Relaxed structures: C2/m TaSb2(20-1) on Fm-3m Cu(100)

2 cells of TaSb2(20-1) on 8 of Cu(100), with [010] along [001]; the film is strained by −1.3% and −2.8% in the plane and +1.5% along its normal. The learned potential PET-MAD placed the film on the substrate, for up to three pairs of terminations. DFT then relaxed up to 6 Å on each side of the interface, with the rest of the substrate held and the rest of the film rigid, and the same atoms of each slab alone.

The interface (56 Cu, 24 Sb and 12 Ta atoms), relaxed in r2SCAN+rVV10:
92
Lattice="2.5239 2.5239 0 -10.0957 10.0957 0 0 0 40.32" pbc="T T F"
Cu 0 2.523 7.178
Cu 2.524 2.523 7.178
Cu -2.524 5.047 7.178
Cu 0 5.047 7.178
Cu -5.048 7.571 7.178
Cu -2.524 7.571 7.178
Cu -7.572 10.095 7.178
Cu -5.048 10.095 7.178
Cu 1.261 1.261 8.896
Cu -1.263 3.784 8.896
Cu 1.261 3.784 8.896
Cu -3.787 6.308 8.896
Cu -1.263 6.308 8.896
Cu -6.311 8.832 8.896
Cu -3.787 8.832 8.896
Cu -6.311 11.356 8.896
Cu 0.001 0.001 10.674
Cu -2.523 2.525 10.674
Cu 0.001 2.525 10.674
Cu -5.047 5.049 10.674
Cu -2.523 5.049 10.674
Cu -7.571 7.573 10.674
Cu -5.047 7.573 10.674
Cu -7.571 10.097 10.674
Cu -1.262 1.262 12.427
Cu 1.262 1.262 12.427
Cu -3.786 3.786 12.427
Cu -1.262 3.786 12.427
Cu -6.31 6.31 12.427
Cu -3.786 6.31 12.427
Cu -8.834 8.834 12.427
Cu -6.31 8.834 12.427
Cu -0.033 0.033 14.202
Cu -2.521 2.521 14.234
Cu -0.023 2.547 14.224
Cu -5.028 5.028 14.206
Cu -2.506 5.03 14.222
Cu -7.568 7.568 14.152
Cu -5.027 7.551 14.182
Cu -7.595 10.119 14.178
Cu -6.32 6.32 15.932
Cu -8.832 8.832 15.891
Cu -6.304 8.828 15.89
Cu 1.214 1.31 15.971
Cu -3.767 3.767 16.019
Cu -3.764 6.288 15.981
Cu -1.291 1.291 16.067
Cu -1.252 3.777 16.072
Cu -7.555 10.079 17.517
Cu -5.084 7.608 17.6
Cu -10.063 10.062 17.736
Cu -2.495 5.02 17.797
Cu -5.084 5.084 17.754
Cu -5.064 10.111 17.84
Cu -0.029 2.554 17.907
Cu -2.532 2.533 17.996
Sb -3.951 3.954 19.833
Sb -1.027 1.03 19.89
Sb -7.637 10.165 19.944
Sb -4.814 7.342 20.049
Ta -1.232 3.759 20.717
Ta -7.513 7.517 20.909
Ta -3.209 5.736 21.963
Ta -9.549 9.552 21.967
Sb 0.331 2.196 22.519
Sb -5.928 5.932 22.589
Sb -3.018 3.021 22.902
Sb -6.832 9.361 22.984
Sb -3.101 5.635 24.934
Sb -9.411 9.421 24.934
Sb -0.189 2.703 25.254
Sb -3.975 9.013 25.254
Ta -0.398 5.443 25.9
Ta -6.707 9.229 25.9
Ta -4.93 4.94 27.083
Ta -8.716 11.25 27.083
Sb -1.355 1.365 27.73
Sb -5.141 7.675 27.73
Sb -2.229 4.748 28.054
Sb -6.015 11.058 28.054
Sb -2.295 7.342 29.995
Sb -8.605 11.128 29.995
Sb 0.612 4.434 30.428
Sb -5.697 8.22 30.428
Ta -2.12 4.644 30.985
Ta -8.43 8.43 30.985
Ta 2.222 2.824 32.071
Ta -4.088 6.61 32.071
Sb -0.533 3.055 32.969
Sb -4.319 9.365 32.969
Sb -3.976 3.976 33.23
Sb -7.762 10.286 33.23

The strained slab of C2/m TaSb2(20-1) alone (24 Sb and 12 Ta atoms), relaxed in r2SCAN+rVV10:
36
Lattice="2.5239 2.5239 0 -10.0957 10.0957 0 0 0 26.88" pbc="T T F"
Sb -3.967 3.969 6.74
Sb -7.753 10.279 6.74
Sb -1.076 1.078 6.846
Sb -4.862 7.388 6.846
Ta -1.293 3.819 7.797
Ta -7.602 7.605 7.797
Ta -3.239 5.765 8.92
Ta -9.549 9.551 8.92
Sb 0.321 2.206 9.441
Sb -5.989 5.992 9.441
Sb -3.071 3.073 9.91
Sb -6.857 9.383 9.91
Sb -3.132 5.664 11.879
Sb -9.442 9.45 11.879
Sb -0.22 2.732 12.199
Sb -4.006 9.042 12.199
Ta -0.429 5.472 12.844
Ta -6.738 9.258 12.844
Ta -4.961 4.97 14.028
Ta -8.747 11.279 14.028
Sb -1.386 1.395 14.675
Sb -5.172 7.705 14.675
Sb -2.26 4.778 14.998
Sb -6.046 11.087 14.998
Sb -2.326 7.371 16.939
Sb -8.636 11.157 16.939
Sb 0.582 4.463 17.372
Sb -5.728 8.249 17.372
Ta -2.151 4.673 17.93
Ta -5.937 10.983 17.93
Ta 2.191 2.854 19.016
Ta -4.119 6.64 19.016
Sb -0.564 3.084 19.914
Sb -4.349 9.394 19.914
Sb -1.483 6.529 20.175
Sb -7.793 10.315 20.175
